Relaxed point defects in Ir2Co8Mn5Si5 (I4/m)

Each is one defect in a periodic cell, named by the atoms that it adds and removes. Nearby atoms may have rearranged, and its site needn't be the most stable one. Unless it was free, the lattice is the bulk crystal's, which may come from another functional.

Cu in place of one Mn atom (Co32CuIr8Mn19Si20, net moment 98.1 μB), relaxed in r2SCAN:
80
Lattice="9.0002 0 -5.6498 0 -9.0002 -5.6498 -9.0002 0 -5.6498" pbc="T T T"
Si 0.004 -8.997 -14.126
Mn -2.592 -8.028 -14.12
Mn 0.977 -6.409 -14.131
Ir -4.507 -8.986 -12.698
Ir 4.503 -8.997 -12.712
Co 1.809 -8.134 -12.702
Co -0.856 -7.193 -12.706
Co -3.649 -6.308 -12.703
Co 2.698 -5.361 -12.721
Ir 0.003 -4.499 -12.714
Mn 0.005 -8.999 -11.299
Si -2.61 -8.058 -11.299
Si 6.374 -8.053 -11.299
Cu -5.468 -7.103 -11.298
Mn 3.535 -7.088 -11.299
Si 0.948 -6.365 -11.299
Mn -1.905 -5.466 -11.299
Mn 1.908 -3.534 -11.298
Si -0.943 -2.631 -11.299
Ir -4.507 -8.986 -9.899
Ir 4.503 -8.997 -9.886
Co -7.179 -8.139 -9.911
Co 1.809 -8.134 -9.895
Co -0.856 -7.193 -9.892
Co 8.137 -7.193 -9.892
Co -3.651 -6.308 -9.896
Co 5.367 -6.302 -9.878
Co -6.287 -5.375 -9.901
Co 2.698 -5.361 -9.877
Ir 0.003 -4.5 -9.883
Co -2.691 -3.632 -9.877
Co 3.637 -2.694 -9.877
Co 0.863 -1.806 -9.892
Co -1.804 -0.862 -9.891
Si 0.004 -8.997 -8.471
Mn -2.592 -8.027 -8.477
Si -5.444 -7.129 -8.454
Si 3.556 -7.129 -8.493
Mn 0.977 -6.409 -8.466
Si -1.869 -5.445 -8.478
Si 7.131 -5.445 -8.469
Mn -4.497 -4.499 -8.477
Mn 4.504 -4.499 -8.47
Si -7.126 -3.558 -8.48
Si 1.875 -3.558 -8.467
Mn -0.966 -2.591 -8.473
Si -3.555 -1.857 -8.468
Si 5.445 -1.857 -8.479
Mn 2.592 -0.965 -8.473
Co -0.863 -7.193 -7.055
Co -3.633 -6.302 -7.069
Ir 0.005 -4.498 -7.061
Co -2.692 -3.632 -7.071
Co 6.31 -3.632 -7.07
Co -5.363 -2.694 -7.07
Co 3.64 -2.689 -7.071
Co -8.137 -1.806 -7.055
Co 0.866 -1.804 -7.054
Co -1.802 -0.862 -7.053
Co 7.197 -0.861 -7.056
Co 1.822 -8.138 -7.035
Co 2.713 -5.376 -7.046
Mn 0 -8.999 -5.649
Si 0.935 -6.367 -5.648
Mn -1.904 -5.465 -5.649
Si -4.495 -4.497 -5.649
Si 4.513 -4.476 -5.649
Mn 1.914 -3.531 -5.649
Si -0.941 -2.629 -5.649
Mn -3.53 -1.906 -5.649
Mn 5.472 -1.903 -5.649
Si -6.373 -0.969 -5.649
Si 2.632 -0.945 -5.649
Ir 0.005 -4.498 -4.236
Co -2.692 -3.632 -4.227
Co 3.64 -2.689 -4.226
Co 0.867 -1.804 -4.243
Co -1.802 -0.862 -4.245
Mn -0.965 -2.59 -2.825
Mn 2.592 -0.964 -2.824

Cu in place of one Co atom (Co31CuIr8Mn20Si20, net moment 102 μB), relaxed in r2SCAN:
80
Lattice="9.0002 0 -5.6498 0 -9.0002 -5.6498 -9.0002 0 -5.6498" pbc="T T T"
Mn -2.586 -8.027 -14.129
Mn 0.968 -6.382 -14.096
Ir -4.495 -8.998 -12.713
Ir 4.503 -8.999 -12.709
Co 1.809 -8.142 -12.721
Co -0.86 -7.191 -12.702
Co -3.62 -6.3 -12.728
Co 2.703 -5.361 -12.716
Ir 0 -4.488 -12.708
Mn 0 -8.998 -11.293
Si 6.369 -8.051 -11.296
Si -2.63 -8.047 -11.299
Mn -5.428 -7.065 -11.325
Mn 3.534 -7.092 -11.296
Si 0.948 -6.366 -11.293
Mn -1.901 -5.462 -11.299
Si -4.488 -4.493 -11.298
Mn 1.91 -3.534 -11.297
Si -0.947 -2.631 -11.299
Ir -4.528 -8.99 -9.887
Ir 4.503 -8.999 -9.886
Cu -7.191 -8.152 -9.902
Co 1.807 -8.134 -9.893
Co -0.864 -7.191 -9.894
Co 8.169 -7.205 -9.895
Co -3.628 -6.302 -9.88
Co 5.372 -6.304 -9.879
Co -6.303 -5.378 -9.878
Co 2.698 -5.364 -9.878
Ir 0.005 -4.492 -9.886
Co -2.69 -3.634 -9.879
Co 3.638 -2.699 -9.877
Co 0.874 -1.778 -9.898
Co -1.804 -0.859 -9.895
Si -0.002 -8.998 -8.481
Mn -2.596 -8.027 -8.476
Si 3.561 -7.128 -8.48
Mn 0.971 -6.407 -8.473
Si -1.864 -5.438 -8.475
Si 7.137 -5.438 -8.476
Mn -4.491 -4.502 -8.477
Mn 4.507 -4.501 -8.476
Si -7.127 -3.553 -8.477
Si 1.87 -3.56 -8.476
Mn -0.969 -2.584 -8.479
Si -3.554 -1.871 -8.476
Si 5.443 -1.873 -8.471
Si -5.378 -7.095 -8.429
Mn 2.613 -1.011 -8.442
Si -0.061 -0.028 -8.414
Co -0.864 -7.189 -7.056
Co -3.618 -6.298 -7.056
Co 2.7 -5.358 -7.072
Ir -0.004 -4.481 -7.069
Co -2.692 -3.633 -7.067
Co 6.309 -3.633 -7.069
Co -5.356 -2.709 -7.08
Co 3.644 -2.705 -7.06
Co -8.132 -1.805 -7.056
Co 7.183 -0.866 -7.064
Co 1.809 -8.135 -7.026
Co 0.861 -1.805 -7.047
Co -1.82 -0.866 -7.041
Si 0.926 -6.305 -5.7
Si -6.325 -1.015 -5.699
Mn -1.897 -5.464 -5.641
Si -4.491 -4.501 -5.645
Mn 1.912 -3.533 -5.645
Si -0.951 -2.627 -5.643
Mn -3.54 -1.909 -5.645
Mn 5.469 -1.907 -5.646
Si 2.634 -0.947 -5.641
Ir 0.006 -4.496 -4.234
Co -2.693 -3.633 -4.227
Co 3.639 -2.697 -4.226
Co 0.865 -1.803 -4.243
Co -1.819 -0.858 -4.244
Mn -0.968 -2.587 -2.828
Mn 2.594 -0.963 -2.825
Mn -0.039 -0.017 -0.037

Cu in place of one Ir atom (Co32CuIr7Mn20Si20, net moment 101.9 μB), relaxed in r2SCAN:
80
Lattice="9.0002 0 -5.6498 0 -9.0002 -5.6498 -9.0002 0 -5.6498" pbc="T T T"
Mn -2.592 -8.029 -14.129
Mn 0.958 -6.39 -14.142
Co 1.801 -8.129 -12.711
Co -0.861 -7.192 -12.707
Co -3.643 -6.307 -12.715
Co 2.689 -5.366 -12.722
Ir 0 -4.5 -12.735
Mn 8.996 -8.998 -11.299
Si -2.632 -8.055 -11.299
Si 6.369 -8.057 -11.302
Mn -5.471 -7.092 -11.295
Mn 3.533 -7.092 -11.3
Si 0.947 -6.373 -11.298
Mn -1.905 -5.467 -11.301
Si 4.5 -4.501 -11.299
Mn 1.905 -3.533 -11.301
Si -0.947 -2.627 -11.298
Co -7.198 -8.134 -9.893
Co 1.805 -8.139 -9.893
Co -0.862 -7.194 -9.895
Co 8.142 -7.167 -9.895
Co -3.638 -6.305 -9.881
Co 5.367 -6.302 -9.881
Co -6.333 -5.358 -9.879
Co 2.693 -5.362 -9.879
Ir 0 -4.5 -9.887
Co -2.693 -3.638 -9.879
Co 3.638 -2.695 -9.881
Co 0.862 -1.807 -9.895
Co -1.805 -0.862 -9.893
Mn -2.592 -8.033 -8.474
Si -5.443 -7.131 -8.472
Si 3.555 -7.132 -8.475
Mn 0.967 -6.405 -8.473
Si -1.873 -5.447 -8.476
Mn -4.502 -4.504 -8.476
Mn 4.502 -4.496 -8.476
Si 1.873 -3.553 -8.476
Mn -0.967 -2.595 -8.473
Si -3.555 -1.868 -8.475
Si 5.443 -1.869 -8.472
Mn 2.592 -0.967 -8.474
Si 0.001 0 -8.476
Si 7.106 -5.456 -8.447
Si -7.106 -3.544 -8.447
Co 1.807 -8.143 -7.059
Co -0.866 -7.189 -7.052
Co -3.629 -6.301 -7.064
Co 2.692 -5.361 -7.067
Co -2.692 -3.639 -7.067
Co 6.311 -3.634 -7.072
Co -5.357 -2.693 -7.065
Co 3.629 -2.699 -7.064
Co -8.14 -1.808 -7.057
Co 0.866 -1.811 -7.052
Co -1.807 -0.857 -7.059
Co 7.199 -0.871 -7.061
Ir -4.5 0 -7.062
Ir 4.5 0 -7.062
Ir 0 -4.5 -7.039
Si 0.956 -6.394 -5.678
Si -0.956 -2.606 -5.678
Mn 5.467 -1.908 -5.65
Si 2.631 -0.943 -5.652
Mn -1.889 -5.458 -5.633
Si 4.5 -4.499 -5.649
Mn 1.889 -3.542 -5.633
Mn -3.529 -1.908 -5.645
Si -6.368 -0.946 -5.649
Mn 0.004 -0.002 -5.649
Cu 0 -4.5 -4.237
Co -2.667 -3.642 -4.23
Co 3.634 -2.698 -4.231
Co 0.858 -1.833 -4.245
Co -1.802 -0.866 -4.244
Ir -4.5 0 -4.237
Ir 4.5 0 -4.238
Mn -0.958 -2.611 -2.842
Mn 2.592 -0.971 -2.829
Si -0.001 0 -2.826

Cu in place of one Si atom (Co32CuIr8Mn20Si19, net moment 97.5 μB), relaxed in r2SCAN:
80
Lattice="9.0002 0 -5.6498 0 -9.0002 -5.6498 -9.0002 0 -5.6498" pbc="T T T"
Mn -2.587 -8.031 -14.121
Mn 0.966 -6.395 -14.132
Ir 4.548 -8.976 -12.727
Co 1.79 -8.088 -12.739
Co -0.862 -7.191 -12.703
Co -3.63 -6.305 -12.719
Co 2.697 -5.363 -12.717
Ir 0.002 -4.499 -12.711
Si -2.625 -8.057 -11.299
Si 6.384 -8.051 -11.299
Mn -5.463 -7.092 -11.299
Mn 3.523 -7.129 -11.299
Si 0.959 -6.37 -11.299
Mn -1.903 -5.467 -11.299
Si 4.497 -4.503 -11.299
Mn 1.911 -3.53 -11.299
Si -0.949 -2.624 -11.299
Ir 4.548 -8.976 -9.87
Co -7.189 -8.135 -9.893
Co 1.79 -8.088 -9.858
Co -0.862 -7.191 -9.894
Co 8.141 -7.195 -9.893
Co -3.63 -6.305 -9.878
Co 5.37 -6.301 -9.883
Co -6.303 -5.361 -9.881
Co 2.697 -5.363 -9.88
Ir 0.002 -4.499 -9.886
Co -2.692 -3.638 -9.884
Co 3.639 -2.692 -9.88
Co 0.871 -1.803 -9.893
Co -1.794 -0.864 -9.896
Mn -2.587 -8.031 -8.476
Si -5.446 -7.13 -8.471
Si 3.554 -7.13 -8.477
Mn 0.966 -6.395 -8.465
Si -1.867 -5.446 -8.472
Si 7.134 -5.446 -8.475
Mn -4.493 -4.508 -8.466
Mn 4.507 -4.508 -8.481
Si -7.124 -3.541 -8.482
Si 1.876 -3.541 -8.465
Mn -0.976 -2.599 -8.483
Si -3.552 -1.868 -8.477
Si 5.448 -1.868 -8.47
Si 0.009 0 -8.469
Mn 2.6 -0.965 -8.425
Co 1.811 -8.135 -7.055
Co -0.859 -7.195 -7.054
Co -3.63 -6.301 -7.064
Co 2.697 -5.361 -7.066
Ir 0 -4.5 -7.06
Co -2.692 -3.636 -7.067
Co 6.308 -3.638 -7.063
Co -5.361 -2.692 -7.068
Co 3.673 -2.737 -7.101
Co -8.129 -1.803 -7.055
Co 0.803 -1.821 -7.095
Co -1.806 -0.861 -7.057
Co 7.206 -0.864 -7.052
Ir -4.499 0.001 -7.058
Si 0.956 -6.366 -5.649
Mn -1.902 -5.465 -5.649
Si 4.498 -4.496 -5.649
Mn 1.915 -3.492 -5.649
Si -0.947 -2.621 -5.649
Mn -3.533 -1.905 -5.649
Mn 5.434 -1.895 -5.649
Cu 2.62 -0.956 -5.649
Si -6.365 -0.946 -5.649
Mn -8.99 0 -5.649
Mn 0.032 -0.008 -5.649
Ir 0 -4.5 -4.238
Co -2.692 -3.636 -4.231
Co 3.673 -2.737 -4.196
Co 0.803 -1.821 -4.202
Co -1.806 -0.861 -4.241
Ir -4.499 0.001 -4.239
Mn 2.6 -0.965 -2.873
Mn -0.976 -2.599 -2.815
Si 0.009 0 -2.828
